Relaxed surfaces of CaNi4Ga2 (P42/mnm)

Miller indices refer to the conventional cell with roughly a = 7.3 Å, c = 3.8 Å. A slab's termination, or an adsorbate's site, needn't be the most stable one. Unless it was free, the lattice is the bulk crystal's, which may come from another functional.

A (221) slab with O2H added as an adsorbate (16 Ca, 32 Ga, 1 H, 64 Ni and 2 O atoms), relaxed in RPBE with the first 57 atoms held:
115
Lattice="10.6787 0 0 0.503 18.1964 0 0 0 23.6619" pbc="T T F"
Ca 10.719 17.926 6.008
Ga 1.494 6.804 6.424
Ga 7.127 15.931 6.4
Ca 9.588 5.305 7.231
Ca 4.487 14.501 7.231
Ga 0.194 2.671 7.303
Ni 9.281 15.45 7.301
Ga 2.902 16.961 7.314
Ni 7.857 18.014 7.296
Ni 1.869 4.523 7.389
Ni 3.619 6.264 7.374
Ga 7.988 7.752 7.36
Ni 10.415 8.312 7.383
Ni 2.135 8.9 7.381
Ga 5.717 11.854 7.364
Ni 7.501 13.652 7.371
Ni 5.392 17.448 7.375
Ni 8.559 2.037 7.499
Ni 6.182 6.194 7.517
Ni 3.435 11.12 7.517
Ni 1.131 15.325 7.499
Ni 5.95 1.784 7.706
Ni 4.64 4.077 7.723
Ni 0.81 10.921 7.725
Ni 10.229 13.226 7.711
Ga 7.039 3.931 7.993
Ga 1.958 13.04 7.987
Ca 2.908 1.623 8.174
Ga 4.408 8.438 8.15
Ca 8.464 10.706 8.162
Ga 9.789 17.417 8.656
Ni 10.266 1.362 9.263
Ni 6.535 8.033 9.263
Ni 5.178 10.46 9.263
Ni 1.447 17.132 9.263
Ni 7.681 0.981 9.429
Ni 4.858 6.031 9.429
Ni 2.593 10.08 9.429
Ni 10.448 15.129 9.429
Ga 5.327 0.317 9.501
Ga 3.059 4.373 9.501
Ca 1.649 6.894 9.501
Ga 10.918 9.415 9.501
Ga 8.65 13.471 9.501
Ca 7.24 15.992 9.501
Ni 0.705 3.708 9.573
Ni 9.12 7.757 9.573
Ni 6.296 12.807 9.573
Ni 4.032 16.856 9.573
Ni 8.799 3.328 9.738
Ni 7.442 5.755 9.738
Ni 3.711 12.426 9.738
Ni 2.354 14.853 9.738
Ga 9.796 5.478 10.347
Ga 4.708 14.576 10.347
Ca 5.591 3.126 10.581
Ca 0.503 12.225 10.581
Ga 1.504 0.832 10.747
Ga 7.065 9.93 10.753
Ca 4.4 8.427 11.443
Ni 3.799 0.546 11.482
Ni 2.449 2.94 11.493
Ni 7.715 7.619 11.549
Ni 9.37 9.645 11.489
Ni 8.041 12.044 11.478
Ni 6.455 0.221 11.605
Ga 8.186 1.946 11.637
Ni 10.532 2.578 11.554
Ni 3.557 5.363 11.591
Ga 5.93 5.963 11.643
Ni 1.35 9.312 11.587
Ga 3.105 11.023 11.636
Ni 5.455 11.704 11.581
Ni 9.157 14.483 11.602
Ga 0.854 15.063 11.631
Ni 2.645 16.72 11.582
Ca 10.113 17.603 11.645
Ni 1.006 4.963 11.804
Ni 10.349 7.36 11.8
Ni 6.598 14.055 11.784
Ni 5.254 16.457 11.787
Ga 7.468 16.119 12.687
Ga 1.763 6.957 12.967
Ca 3.242 13.756 13.046
Ca 8.365 4.679 13.052
Ga 4.223 2.342 13.233
Ga 9.797 11.471 13.229
Ni 6.627 2.175 13.423
Ni 5.354 4.468 13.406
Ni 1.519 11.311 13.396
Ni 10.91 13.605 13.414
Ni 5.145 0.051 13.583
Ni 2.771 4.334 13.571
Ni 10.736 9.196 13.565
Ni 8.329 13.454 13.58
Ga 0.504 3.56 13.709
Ni 4.063 6.513 13.661
Ni 6.462 7.094 13.734
Ga 8.9 7.671 13.71
Ni 2.587 9.147 13.663
Ni 4.327 10.901 13.733
Ni 9.394 1.765 13.756
Ga 6.051 12.764 13.776
Ni 9.594 15.614 13.754
Ni 1.34 16.164 13.754
Ga 3.853 16.67 13.762
Ni 8.15 18.194 13.762
Ca 1.688 0.887 13.923
Ca 7.236 10.078 13.895
Ga 4.688 8.597 14.625
Ga 10.263 17.676 14.737
Ca 7.008 15.859 15.765
O 6.086 15.769 17.672
O 7.546 15.969 18.003
H 7.505 16.781 18.539

A (221) slab (16 Ca, 32 Ga and 64 Ni atoms), relaxed in RPBE with the first 57 atoms held:
112
Lattice="10.6787 0 0 0.503 18.1964 0 0 0 23.6619" pbc="T T F"
Ca 10.719 17.926 6.008
Ga 1.494 6.804 6.424
Ga 7.127 15.931 6.4
Ca 9.588 5.305 7.231
Ca 4.487 14.501 7.231
Ga 0.194 2.671 7.303
Ni 9.281 15.45 7.301
Ga 2.902 16.961 7.314
Ni 7.857 18.014 7.296
Ni 1.869 4.523 7.389
Ni 3.619 6.264 7.374
Ga 7.988 7.752 7.36
Ni 10.415 8.312 7.383
Ni 2.135 8.9 7.381
Ga 5.717 11.854 7.364
Ni 7.501 13.652 7.371
Ni 5.392 17.448 7.375
Ni 8.559 2.037 7.499
Ni 6.182 6.194 7.517
Ni 3.435 11.12 7.517
Ni 1.131 15.325 7.499
Ni 5.95 1.784 7.706
Ni 4.64 4.077 7.723
Ni 0.81 10.921 7.725
Ni 10.229 13.226 7.711
Ga 7.039 3.931 7.993
Ga 1.958 13.04 7.987
Ca 2.908 1.623 8.174
Ga 4.408 8.438 8.15
Ca 8.464 10.706 8.162
Ga 9.789 17.417 8.656
Ni 10.266 1.362 9.263
Ni 6.535 8.033 9.263
Ni 5.178 10.46 9.263
Ni 1.447 17.132 9.263
Ni 7.681 0.981 9.429
Ni 4.858 6.031 9.429
Ni 2.593 10.08 9.429
Ni 10.448 15.129 9.429
Ga 5.327 0.317 9.501
Ga 3.059 4.373 9.501
Ca 1.649 6.894 9.501
Ga 10.918 9.415 9.501
Ga 8.65 13.471 9.501
Ca 7.24 15.992 9.501
Ni 0.705 3.708 9.573
Ni 9.12 7.757 9.573
Ni 6.296 12.807 9.573
Ni 4.032 16.856 9.573
Ni 8.799 3.328 9.738
Ni 7.442 5.755 9.738
Ni 3.711 12.426 9.738
Ni 2.354 14.853 9.738
Ga 9.796 5.478 10.347
Ga 4.708 14.576 10.347
Ca 5.591 3.126 10.581
Ca 0.503 12.225 10.581
Ga 1.516 0.835 10.734
Ga 7.063 9.932 10.746
Ca 4.397 8.423 11.443
Ni 3.804 0.541 11.482
Ni 2.447 2.94 11.493
Ni 7.712 7.62 11.548
Ni 9.367 9.645 11.488
Ni 8.04 12.048 11.478
Ni 6.441 0.237 11.614
Ga 8.182 1.95 11.637
Ni 10.53 2.57 11.554
Ni 3.555 5.36 11.593
Ga 5.929 5.961 11.644
Ni 1.35 9.311 11.589
Ga 3.108 11.02 11.632
Ni 5.461 11.71 11.595
Ni 9.166 14.467 11.612
Ga 0.858 15.064 11.626
Ni 2.651 16.724 11.602
Ca 10.164 17.633 11.658
Ni 1 4.957 11.806
Ni 10.345 7.36 11.801
Ni 6.59 14.065 11.821
Ni 5.256 16.443 11.827
Ga 7.584 16.187 12.463
Ga 1.757 6.949 12.97
Ca 3.23 13.75 13.033
Ca 8.364 4.678 13.051
Ga 4.209 2.347 13.239
Ga 9.803 11.461 13.233
Ni 6.615 2.158 13.422
Ni 5.35 4.467 13.407
Ni 1.522 11.303 13.397
Ni 10.886 13.612 13.414
Ni 5.104 0.055 13.604
Ni 2.761 4.339 13.574
Ni 10.735 9.187 13.566
Ni 8.313 13.416 13.598
Ga 0.499 3.542 13.711
Ni 4.059 6.512 13.664
Ni 6.458 7.093 13.735
Ga 8.891 7.675 13.711
Ni 2.581 9.135 13.669
Ni 4.313 10.892 13.735
Ni 9.371 1.748 13.76
Ga 6.004 12.772 13.816
Ni 9.525 15.598 13.793
Ni 1.3 16.144 13.763
Ga 3.831 16.623 13.809
Ni 8.108 18.156 13.79
Ca 1.679 0.862 13.902
Ca 7.224 10.089 13.866
Ga 4.687 8.596 14.627
Ga 10.232 17.658 14.752
Ca 6.697 15.694 15.132

A (100) slab (8 Ca, 16 Ga and 32 Ni atoms), relaxed in r2SCAN:
56
Lattice="7.2069 0 0 0 7.5561 0 0 0 29.4339" pbc="T T F"
Ca 3.771 5.667 7.569
Ni 6.456 3.824 8.525
Ni 6.456 7.511 8.525
Ni 0.724 5.667 8.778
Ni 0.504 1.889 8.887
Ga 2.013 0.09 8.996
Ga 2.013 3.688 8.996
Ga 5.237 1.889 9.228
Ga 5.635 5.667 9.664
Ni 4.204 3.818 10.062
Ni 4.204 7.516 10.062
Ni 2.574 5.667 10.434
Ni 2.577 1.889 10.455
Ca 0.007 0.103 11.123
Ca 0.007 3.675 11.123
Ni 4.594 1.889 11.745
Ni 4.603 5.667 11.794
Ni 2.96 3.793 12.151
Ni 2.96 7.541 12.151
Ga 1.573 5.667 12.672
Ga 1.663 1.889 12.75
Ga 5.216 0.009 13.109
Ga 5.216 3.769 13.109
Ni 6.575 1.889 13.674
Ni 6.559 5.667 13.685
Ni 1.036 3.784 14.072
Ni 1.036 7.55 14.072
Ca 3.565 5.667 14.682
Ca 3.642 1.889 14.752
Ni 6.171 0.006 15.362
Ni 6.171 3.772 15.362
Ni 0.648 1.889 15.748
Ni 0.632 5.667 15.76
Ga 1.991 3.788 16.325
Ga 1.991 7.547 16.325
Ga 5.544 5.667 16.684
Ga 5.634 1.889 16.762
Ni 4.247 0.015 17.283
Ni 4.247 3.763 17.283
Ni 2.604 1.889 17.64
Ni 2.613 5.667 17.689
Ca 7.2 3.881 18.311
Ca 7.2 7.453 18.311
Ni 4.633 1.889 19
Ni 4.63 5.667 18.979
Ni 3.003 0.04 19.372
Ni 3.003 3.738 19.372
Ga 1.572 1.889 19.77
Ga 1.97 5.667 20.206
Ga 5.194 3.868 20.438
Ga 5.194 7.466 20.438
Ni 6.702 5.667 20.547
Ni 6.483 1.889 20.656
Ni 0.751 0.046 20.909
Ni 0.751 3.733 20.909
Ca 3.436 1.889 21.865

A (100) slab (4 Ca, 8 Ga and 16 Ni atoms), relaxed in r2SCAN:
28
Lattice="3.778 0 0 0 7.2069 0 0 0 29.0522" pbc="T T F"
Ga 1.889 4.913 7.349
Ni 0 4.268 8.423
Ca 0 0.207 8.568
Ni 1.889 2.739 8.684
Ni 1.889 4.755 9.87
Ni 0 2.952 10.306
Ga 1.889 1.462 10.662
Ga 0 5.445 11.029
Ni 1.889 6.588 11.786
Ni 0 1.036 12.09
Ca 1.889 3.614 12.647
Ni 0 6.203 13.399
Ni 1.889 0.665 13.803
Ga 0 2 14.335
Ga 1.889 5.603 14.718
Ni 0 4.268 15.249
Ni 1.889 2.6 15.653
Ca 0 0.01 16.405
Ni 1.889 4.639 16.962
Ni 0 2.984 17.266
Ga 1.889 1.842 18.023
Ga 0 5.065 18.39
Ni 1.889 6.556 18.746
Ni 0 1.152 19.182
Ni 0 6.343 20.368
Ca 1.889 3.81 20.484
Ni 1.889 0.665 20.629
Ga 0 1.31 21.703

A (110) slab (6 Ca, 12 Ga and 24 Ni atoms), relaxed in r2SCAN with the first 18 atoms held:
42
Lattice="3.778 0 0 0 10.1922 0 0 0 30.3082" pbc="T T F"
Ca 0 0 12.606
Ga 1.889 2.278 12.606
Ca 1.889 5.096 12.606
Ga 1.889 7.914 12.606
Ni 0 2.83 13.968
Ni 0 7.362 13.968
Ni 1.889 1.362 14.872
Ga 0 5.096 14.884
Ni 1.889 8.83 14.872
Ga 0 0 15.424
Ni 1.889 3.734 15.436
Ni 1.889 6.458 15.436
Ni 0 2.266 16.34
Ni 0 7.926 16.34
Ca 1.889 0 17.702
Ga 1.889 2.818 17.702
Ca 0 5.096 17.702
Ga 1.889 7.374 17.702
Ca 1.889 8.559 7.496
Ga 1.889 2.228 7.888
Ni 0 2.424 9.09
Ni 0 7.839 9.208
Ga 0 0.024 9.534
Ga 0 5.129 9.821
Ni 1.889 3.723 9.968
Ni 1.889 6.529 9.981
Ni 1.889 1.315 10.363
Ni 1.889 8.911 10.404
Ni 0 2.874 11.349
Ni 0 7.269 11.405
Ni 0 2.235 18.972
Ni 0 7.965 18.997
Ga 0 0.001 19.945
Ni 1.889 3.839 19.968
Ni 1.889 6.506 19.989
Ni 1.889 1.382 20.441
Ni 1.889 8.882 20.525
Ga 0 5.2 20.795
Ni 0 2.834 21.222
Ni 0 7.573 21.256
Ga 1.889 2.753 22.484
Ca 0 0.176 22.711

A (210) slab (16 Ca, 32 Ga and 64 Ni atoms), relaxed in r2SCAN:
112
Lattice="3.778 0 0 0 32.2304 0 0 0 27.9122" pbc="T T F"
Ca 1.889 28.844 6.885
Ni 1.889 23.639 8.141
Ni 1.889 7.552 8.17
Ga 0 25.053 8.239
Ga 0 8.959 8.26
Ni 0 11.64 8.309
Ni 0 27.774 8.377
Ga 1.889 0.497 8.523
Ga 1.889 16.554 8.567
Ni 1.889 26.319 8.736
Ni 1.889 10.206 8.813
Ca 0 3.041 8.916
Ni 0 6.48 8.95
Ca 0 19.123 8.942
Ni 0 22.57 8.938
Ga 0 13.828 9.335
Ga 0 29.971 9.279
Ni 0 0.079 9.71
Ga 1.889 5.322 9.727
Ga 1.889 21.414 9.725
Ni 1.889 12.345 9.811
Ni 0 16.183 9.756
Ni 1.889 28.443 9.837
Ni 0 10.625 10.318
Ni 0 26.601 10.33
Ni 1.889 14.835 10.621
Ni 1.889 30.95 10.586
Ca 1.889 8.042 10.77
Ca 1.889 24.134 10.754
Ni 1.889 1.192 10.892
Ni 1.889 17.297 10.934
Ni 0 5.454 11.266
Ni 0 21.554 11.276
Ni 1.889 3.792 11.597
Ni 1.889 19.903 11.608
Ga 0 2.362 11.738
Ga 1.889 10.726 11.705
Ga 1.889 26.804 11.702
Ga 0 18.484 11.769
Ni 0 32.144 12.041
Ni 0 16.041 12.087
Ca 0 12.968 12.193
Ca 0 29.049 12.153
Ni 0 9.768 12.768
Ni 0 25.851 12.775
Ni 1.889 5.846 12.945
Ga 0 7.277 12.962
Ni 1.889 21.954 12.963
Ga 0 23.378 12.966
Ga 1.889 15.047 13.107
Ga 1.889 31.137 13.062
Ni 0 4.194 13.328
Ni 0 20.313 13.361
Ni 1.889 8.454 13.812
Ni 1.889 24.564 13.823
Ca 1.889 1.599 13.939
Ca 1.889 17.739 13.973
Ni 1.889 10.884 14.1
Ni 1.889 27.004 14.089
Ni 0 15.144 14.584
Ni 0 31.255 14.552
Ga 1.889 4.292 14.805
Ga 0 12.061 14.95
Ga 1.889 20.431 14.85
Ga 0 28.191 14.946
Ni 1.889 29.615 14.949
Ni 1.889 13.492 14.967
Ni 0 9.57 15.144
Ni 0 25.718 15.137
Ca 0 6.37 15.719
Ni 0 3.297 15.825
Ca 0 22.52 15.76
Ni 0 19.424 15.871
Ga 0 0.854 16.144
Ga 1.889 8.612 16.208
Ga 0 16.976 16.174
Ga 1.889 24.765 16.21
Ni 1.889 15.546 16.316
Ni 1.889 31.666 16.304
Ni 0 13.885 16.646
Ni 0 30.015 16.636
Ni 1.889 2.041 16.978
Ni 1.889 18.147 17.02
Ca 1.889 11.296 17.142
Ca 1.889 27.435 17.158
Ni 1.889 4.503 17.292
Ni 1.889 20.618 17.327
Ni 0 8.714 17.594
Ni 0 24.967 17.582
Ni 1.889 6.993 18.102
Ni 1.889 23.125 18.075
Ni 0 3.155 18.156
Ga 1.889 14.017 18.186
Ni 0 19.259 18.202
Ga 1.889 30.155 18.187
Ga 0 5.51 18.577
Ga 0 21.598 18.633
Ca 0 0.216 18.97
Ni 0 12.858 18.963
Ca 0 16.297 18.996
Ni 0 28.999 18.974
Ni 1.889 9.132 19.099
Ni 1.889 25.25 19.176
Ga 1.889 2.784 19.345
Ga 1.889 18.841 19.39
Ni 0 23.794 19.535
Ni 0 7.699 19.603
Ga 0 10.38 19.652
Ni 1.889 11.786 19.742
Ga 0 26.516 19.673
Ni 1.889 27.929 19.771
Ca 1.889 22.725 21.027

A (310) slab (10 Ca, 20 Ga and 40 Ni atoms), relaxed in r2SCAN:
70
Lattice="3.778 0 0 0 22.7904 0 0 0 26.1738" pbc="T T F"
Ga 1.889 22.389 7.609
Ni 1.889 6.778 8.152
Ca 1.889 13.021 8.236
Ga 0 19.55 8.156
Ca 0 2.115 8.333
Ga 0 8.157 8.496
Ni 0 16.767 8.484
Ni 1.889 18.143 8.494
Ni 0 5.599 8.787
Ni 0 21.885 8.756
Ni 0 10.872 8.998
Ni 1.889 9.346 9.16
Ga 1.889 4.311 9.375
Ni 1.889 20.435 9.435
Ga 1.889 15.955 9.634
Ni 1.889 0.016 10.057
Ga 0 12.703 10.489
Ni 1.889 11.193 10.607
Ni 0 15.102 10.673
Ca 1.889 6.864 10.791
Ni 0 9.398 10.797
Ca 0 18.192 10.787
Ni 0 4.226 10.919
Ga 0 1.064 11.02
Ni 1.889 2.518 11.01
Ni 0 21.367 11.034
Ni 1.889 13.678 11.551
Ga 1.889 20.216 11.901
Ga 1.889 9.306 12.216
Ni 1.889 16.018 12.186
Ni 1.889 4.366 12.643
Ni 0 2.686 12.795
Ga 0 5.79 12.825
Ni 0 14.59 13.021
Ca 1.889 0 13.087
Ca 0 11.395 13.087
Ni 0 8.201 13.153
Ga 0 17 13.349
Ni 0 20.104 13.378
Ni 1.889 18.424 13.531
Ni 1.889 6.772 13.988
Ga 1.889 13.484 13.957
Ga 1.889 2.575 14.273
Ni 1.889 9.112 14.623
Ni 0 1.423 15.14
Ni 1.889 20.272 15.163
Ga 0 21.727 15.153
Ni 0 18.564 15.255
Ca 0 4.599 15.387
Ni 0 13.392 15.377
Ca 1.889 15.927 15.382
Ni 0 7.689 15.501
Ni 1.889 11.597 15.566
Ga 0 10.087 15.685
Ni 1.889 22.774 16.116
Ga 1.889 6.836 16.54
Ni 1.889 2.355 16.739
Ga 1.889 18.479 16.799
Ni 1.889 13.444 17.014
Ni 0 11.919 17.176
Ni 0 0.905 17.418
Ni 0 17.191 17.386
Ni 1.889 4.647 17.679
Ni 0 6.024 17.69
Ga 0 14.634 17.678
Ca 0 20.676 17.841
Ca 1.889 9.77 17.938
Ga 0 3.241 18.018
Ni 1.889 16.012 18.022
Ga 1.889 0.402 18.564

A (211) slab (10 Ca, 20 Ga and 40 Ni atoms), relaxed in r2SCAN:
70
Lattice="8.1372 0 0 -3.5082 9.835 0 0 0 26.4041" pbc="T T F"
Ni 2.197 9.54 7.709
Ga -0.177 1.448 7.763
Ga 4.246 1.529 7.761
Ca 4.57 4.561 7.838
Ni 3.212 7.274 7.965
Ca -1.361 9.425 8.031
Ni 2.051 2.624 8.147
Ni 1.606 5.324 8.359
Ga 0.934 7.619 8.428
Ni -0.108 3.665 8.586
Ni -0.806 6.002 8.772
Ga 5.297 7.193 9.056
Ni 4.036 9.289 9.128
Ni 6.146 1.63 9.186
Ni 3.75 2.033 10.008
Ni 1.407 9.543 9.996
Ga 2.455 3.995 10.071
Ga 6.301 3.748 10.211
Ni 0.315 5.014 10.563
Ni -0.269 7.59 10.617
Ca 0.59 1.925 10.74
Ca 2.791 6.857 10.651
Ni -2.04 5.982 10.939
Ga 2.849 0.056 11.09
Ni -2.628 8.492 11.083
Ga 3.43 9.656 11.407
Ni 4.352 3.975 11.545
Ni 5.551 1.744 11.558
Ni 1.98 4.333 12.416
Ni 3.192 2.041 12.472
Ga 0.564 6.283 12.526
Ga 4.594 6.017 12.76
Ni -1.508 7.41 12.92
Ni 1.492 0.06 13.11
Ca -1.194 4.19 13.202
Ca 1.121 9.108 13.202
Ni 4.258 8.32 13.294
Ni 7.257 0.97 13.485
Ga 1.156 2.363 13.644
Ga 5.186 2.098 13.878
Ni 2.558 6.339 13.932
Ni 3.769 4.047 13.988
Ni 0.198 6.636 14.846
Ni 1.398 4.406 14.859
Ga -1.188 8.559 14.997
Ga 2.9 8.324 15.314
Ni -3.267 9.723 15.321
Ni -0.347 2.398 15.465
Ca 5.159 6.455 15.664
Ni 6.019 0.79 15.787
Ca 2.958 1.523 15.753
Ni 5.434 3.367 15.841
Ga -0.551 4.632 16.193
Ga 3.295 4.385 16.333
Ni 2 6.347 16.396
Ni 0.834 8.672 16.408
Ni -0.396 6.75 17.218
Ga 0.453 1.187 17.348
Ni -1.795 8.926 17.276
Ni 6.556 2.379 17.632
Ni 5.858 4.715 17.819
Ga 4.815 0.762 17.976
Ni 4.144 3.056 18.046
Ni 3.698 5.756 18.257
Ni 2.537 1.106 18.439
Ca 3.603 8.791 18.373
Ca 1.18 3.819 18.566
Ga -2.211 6.933 18.641
Ga 1.504 6.851 18.643
Ni 0.044 8.675 18.695

A (221) slab (10 Ca, 20 Ga and 40 Ni atoms), relaxed in r2SCAN with the first 21 atoms held:
70
Lattice="10.1922 0 0 5.0961 9.114 0 0 0 25.3587" pbc="T T F"
Ni 2.83 2.371 10.752
Ni 7.362 2.371 10.752
Ni 8.83 9.098 10.912
Ni 11.554 9.098 10.912
Ga 5.096 1.858 11.511
Ca 10.192 6.264 11.735
Ga 10.192 1.557 11.959
Ni 8.83 3.431 12.558
Ni 11.554 3.431 12.558
Ni 2.266 1.045 12.718
Ni 7.926 1.045 12.718
Ca 5.096 7.831 12.791
Ga 7.914 7.831 12.791
Ga 12.47 7.831 12.791
Ni 7.362 5.503 12.864
Ni 13.022 5.503 12.864
Ni 3.734 3.116 13.025
Ni 6.458 3.116 13.025
Ga 5.096 4.991 13.624
Ca 5.096 0.283 13.847
Ga 10.192 4.689 14.071
Ca 5.096 8.554 7.285
Ga 5.096 4.572 7.66
Ca 5.096 1.621 8.407
Ga 2.23 1.405 8.617
Ga 7.962 1.405 8.617
Ni 2.967 3.802 8.618
Ni 7.225 3.802 8.618
Ni 3.656 6.156 8.577
Ni 6.537 6.156 8.577
Ni 7.826 8.219 8.797
Ni 12.558 8.219 8.797
Ni 8.877 5.928 8.977
Ni 11.508 5.928 8.977
Ga 10.192 7.886 9.2
Ca 10.192 3.257 9.306
Ga 5.096 7.523 9.882
Ni 1.349 0.257 10.511
Ni 8.843 0.257 10.511
Ca 5.096 4.652 10.675
Ga 7.945 4.661 10.711
Ga 12.439 4.661 10.711
Ni 7.313 6.966 10.716
Ni 13.071 6.966 10.716
Ni 8.86 6.588 14.718
Ni 11.525 6.588 14.718
Ni 7.907 4.219 14.799
Ni 12.478 4.219 14.799
Ni 7.321 8.723 14.848
Ni 13.064 8.723 14.848
Ca 10.192 1.805 14.878
Ga 2.844 1.915 14.879
Ga 7.348 1.915 14.879
Ni 3.741 6.357 15.021
Ni 6.451 6.357 15.021
Ga 5.096 7.919 16.193
Ca 5.096 3.363 16.309
Ga 10.192 7.827 16.411
Ni 3.819 0.696 16.607
Ni 6.373 0.696 16.607
Ni 7.813 7.54 16.765
Ni 12.572 7.54 16.765
Ni 1.472 0.541 16.914
Ni 8.72 0.541 16.914
Ni 2.13 2.864 16.944
Ni 8.063 2.864 16.944
Ga 7.38 5.248 16.879
Ga 13.004 5.248 16.879
Ca 10.192 4.996 17.239
Ga 10.192 2.072 17.876

A (301) slab (12 Ca, 24 Ga and 48 Ni atoms), relaxed in r2SCAN:
84
Lattice="7.2069 0 0 0 13.4314 0 0 0 26.9071" pbc="T T F"
Ga 1.515 2.091 7.899
Ga 2.088 8.807 7.899
Ca 6.932 6.519 8.038
Ni 2.728 6.564 7.961
Ca 3.879 13.235 8.038
Ni 0.876 13.279 7.961
Ni 2.854 4.112 8.19
Ni 0.749 10.828 8.19
Ga 5.508 3.681 8.653
Ga 5.302 10.397 8.653
Ni 6.354 1.464 8.918
Ni 4.456 8.18 8.918
Ni 4.344 5.663 9.35
Ni 6.467 12.379 9.35
Ni 0.572 3.422 9.557
Ni 3.032 10.137 9.557
Ga 1.834 5.362 9.917
Ga 1.77 12.078 9.917
Ni 1.103 0.918 10.085
Ni 2.5 7.634 10.085
Ca 3.474 2.813 10.461
Ca 0.129 9.529 10.461
Ga 5.147 0.397 10.712
Ga 5.663 7.113 10.712
Ni 6.191 4.789 10.854
Ni 4.619 11.504 10.854
Ni 6.561 2.273 11.306
Ni 4.249 8.989 11.306
Ni 0.651 6.599 11.587
Ni 2.953 13.315 11.587
Ni 1.03 4.102 11.96
Ni 2.574 10.818 11.96
Ga 1.561 1.777 12.221
Ga 2.043 8.492 12.221
Ca 3.586 5.983 12.335
Ca 0.017 12.699 12.335
Ga 5.238 3.575 12.774
Ga 5.572 10.291 12.774
Ni 4.632 1.262 12.893
Ni 6.179 7.978 12.893
Ni 6.582 5.467 13.306
Ni 4.229 12.183 13.306
Ni 2.978 3.079 13.601
Ni 0.625 9.795 13.601
Ni 2.575 0.568 14.014
Ni 1.028 7.284 14.014
Ga 1.635 4.971 14.133
Ga 1.969 11.687 14.133
Ca 7.19 2.562 14.572
Ca 3.621 9.278 14.572
Ga 5.646 0.054 14.686
Ga 5.164 6.769 14.686
Ni 4.633 4.444 14.947
Ni 6.177 11.159 14.947
Ni 4.254 1.947 15.32
Ni 6.556 8.662 15.32
Ni 2.958 6.272 15.601
Ni 0.646 12.988 15.601
Ni 2.588 3.757 16.053
Ni 1.016 10.473 16.053
Ga 2.06 1.433 16.195
Ga 1.544 8.149 16.195
Ca 7.078 5.733 16.446
Ca 3.733 12.448 16.446
Ni 6.104 0.912 16.822
Ni 4.707 7.628 16.822
Ga 5.437 3.184 16.99
Ga 5.373 9.899 16.99
Ni 4.175 5.124 17.351
Ni 6.635 11.84 17.351
Ni 0.74 2.883 17.558
Ni 2.863 9.598 17.558
Ni 0.853 0.366 17.989
Ni 2.751 7.082 17.989
Ga 1.905 4.865 18.254
Ga 1.699 11.58 18.254
Ni 6.458 4.434 18.717
Ni 4.353 11.15 18.717
Ca 3.328 2.027 18.87
Ni 6.331 1.982 18.946
Ca 0.275 8.743 18.87
Ni 4.479 8.698 18.946
Ga 5.119 6.455 19.008
Ga 5.692 13.171 19.008

A (111) slab (16 Ca, 32 Ga and 64 Ni atoms), relaxed in r2SCAN:
112
Lattice="10.1922 0 0 0 12.6876 0 0 0 27.1599" pbc="T T F"
Ca 4.11 3.025 7.426
Ga 5.101 6.277 7.643
Ga 0.033 0.04 7.662
Ga 7.267 2.948 7.745
Ga 8.139 9.338 7.762
Ni 7.192 5.362 8.344
Ni 8.131 11.756 8.346
Ca 0.068 4.584 8.482
Ni 3.005 5.546 8.469
Ca 5.079 10.987 8.461
Ni 2.151 11.955 8.492
Ni 8.767 1.422 8.908
Ni 6.523 7.753 8.86
Ni 1.399 1.486 8.951
Ni 3.767 7.764 8.951
Ni 6.396 1.065 9.148
Ni 8.86 7.379 9.18
Ni 1.417 7.291 9.308
Ni 3.727 0.959 9.357
Ni 2.753 3.285 9.843
Ni 2.428 9.61 9.803
Ni 7.504 3.344 9.982
Ga 0.05 9.098 10.048
Ni 7.794 9.684 9.968
Ga 5.109 2.697 10.273
Ga 8.037 5.579 10.521
Ga 7.275 11.944 10.508
Ca 0.005 12.025 10.54
Ga 10.174 2.4 10.583
Ga 2.209 5.468 10.629
Ca 5.123 5.664 10.557
Ga 5.148 8.763 10.552
Ga 2.912 11.78 10.65
Ni 2.905 7.745 11.245
Ni 2.228 1.408 11.298
Ni 7.955 1.435 11.307
Ni 7.337 7.769 11.28
Ni 1.388 3.711 11.984
Ni 8.857 3.776 11.971
Ca 0.028 6.879 11.965
Ni 3.739 10.022 12.002
Ni 6.466 10.117 11.964
Ca 5.104 0.451 12.057
Ni 8.885 9.65 12.15
Ni 1.342 9.7 12.117
Ni 3.763 3.325 12.196
Ni 6.463 3.284 12.224
Ni 7.397 5.641 12.841
Ni 7.92 11.982 12.828
Ni 2.832 5.657 12.907
Ni 2.305 11.994 12.925
Ga 5.128 4.836 13.423
Ga 0.003 11.231 13.38
Ga 2.308 7.933 13.525
Ga 2.833 1.545 13.587
Ga 7.404 1.473 13.635
Ca 0.021 1.552 13.594
Ca 5.117 7.854 13.566
Ga 7.929 7.861 13.573
Ga 0.032 4.57 13.737
Ga 5.099 10.863 13.78
Ni 7.402 10.1 14.235
Ni 7.928 3.75 14.253
Ni 2.301 3.766 14.318
Ni 2.824 10.112 14.332
Ni 1.367 6.123 14.936
Ni 8.859 6.081 14.964
Ni 3.789 12.444 15.01
Ni 6.438 12.394 15.043
Ca 0.008 8.956 15.103
Ca 5.124 2.527 15.195
Ni 3.761 5.63 15.189
Ni 6.484 5.695 15.176
Ni 1.37 11.977 15.196
Ni 8.835 12.072 15.158
Ni 2.241 1.637 15.88
Ni 8.001 1.661 15.915
Ni 2.859 7.972 15.853
Ni 7.324 7.998 15.862
Ga 7.305 3.938 16.531
Ga 8.008 10.314 16.51
Ga 0.052 0.644 16.608
Ca 0.027 3.743 16.603
Ga 2.941 3.828 16.639
Ga 5.078 7.006 16.577
Ca 5.101 10.068 16.62
Ga 2.179 10.15 16.652
Ga 0.013 6.71 16.886
Ga 5.146 0.308 17.112
Ni 2.408 6.063 17.178
Ni 2.698 12.41 17.192
Ni 7.849 6.121 17.317
Ni 7.524 12.484 17.357
Ni 8.823 8.447 17.803
Ni 6.513 2.116 17.852
Ni 3.764 2.028 17.98
Ni 1.3 8.341 18.012
Ni 8.863 1.642 18.209
Ni 6.495 7.92 18.209
Ni 1.427 1.654 18.3
Ni 3.671 7.984 18.252
Ni 8.101 3.86 18.691
Ca 5.165 4.822 18.678
Ni 7.247 10.138 18.668
Ca 10.175 11.107 18.699
Ni 2.096 4.045 18.816
Ni 3.035 10.338 18.814
Ga 3.043 0.068 19.398
Ga 2.171 6.458 19.415
Ga 0.005 3.129 19.517
Ga 5.129 9.367 19.497
Ca 9.206 6.381 19.734
